Relaxed structures from a DFT study of the aqueous oxidation of the Si-Ge bond of SiH2(GeH3)-GeH3 (a cluster model of SiGe) by H2O2 with HF; 3 further explicit waters, its parts already together, one-step oxidation

They can include metastable forms and fragments. Learned potentials proposed many of the starting structures.

The reactants' complex (1 F, 2 Ge, 17 H, 5 O and 1 Si atoms, singlet), relaxed in B3LYP-D4 in a continuum of water:
26
pbc="F F F"
Ge -2.181 -1.335 -1.079
Si -1.366 -0.817 1.107
Ge -1.953 1.443 1.627
O 0.941 2.779 -1.035
O 0.413 1.563 -1.589
F 3.104 -0.221 0.975
O 2.147 -0.55 -1.181
O 1.141 -3.054 -1.274
O 1.834 2.143 1.399
H -1.958 -2.816 -1.455
H -3.695 -1.045 -1.163
H -1.469 -0.46 -2.13
H -1.976 -1.732 2.11
H 0.107 -0.992 1.16
H -1.752 2.352 0.396
H -3.438 1.528 2.038
H -1.099 2.01 2.782
H 1.121 2.026 2.047
H -0.52 1.562 -1.302
H 2.293 1.275 1.359
H 1.451 0.136 -1.312
H 2.681 -0.388 0.025
H 0.312 -3.136 -1.773
H 1.706 -1.439 -1.234
H 1.25 2.503 -0.121
H 0.907 -3.337 -0.376

The products' complex (1 F, 2 Ge, 17 H, 5 O and 1 Si atoms, singlet), relaxed in B3LYP-D4 in a continuum of water:
26
pbc="F F F"
Ge -2.02 1.064 -2.009
Si -1.354 1.608 0.225
Ge 1.667 2.256 -0.55
O 0.289 1.524 0.419
O -1.194 -2.411 -0.18
F 2.826 -1.404 0.763
O 1.278 -0.287 2.174
O -0.793 -1.951 2.467
O 1.137 -1.598 -1.377
H -1.617 -0.37 -2.403
H -3.554 1.183 -2.142
H -1.381 2.035 -3.025
H -1.952 0.665 1.202
H -1.83 2.982 0.546
H 1.345 3.751 -0.691
H 2.9 1.969 0.309
H 1.675 1.523 -1.898
H 0.897 0.42 1.594
H -1.902 -1.864 -0.552
H -0.37 -2.098 -0.633
H 0.521 -0.919 2.343
H 2.144 -0.909 1.417
H -0.983 -2.158 1.514
H -0.564 -2.8 2.874
H 1.802 -1.51 -0.659
H 1.031 -0.702 -1.73
